Relaxed crystal structures

Cu2P7 (C2/m), relaxed in r2SCAN:
{"group": "C2/m", "cell": {"a": 12.646, "b": 7.243, "c": 14.646, "beta": 107.51}, "sites": [["Cu", "4i", 0.0337, 0, 0.3557], ["Cu", "4i", 0.1562, 0, 0.9669], ["Cu", "4i", 0.2813, 0, 0.5732], ["Cu", "4i", 0.3809, 0, 0.2061], ["P", "4i", 0.1042, 0, 0.796], ["P", "4i", 0.2233, 0, 0.4074], ["P", "4i", 0.3462, 0, 0.0442], ["P", "4i", 0.472, 0, 0.6445], ["P", "8j", 0.0192, 0.2538, 0.5781], ["P", "8j", 0.0924, 0.2646, 0.0181], ["P", "8j", 0.1195, 0.3425, 0.1692], ["P", "8j", 0.2017, 0.2422, 0.6225], ["P", "8j", 0.2053, 0.2346, 0.7758]]}
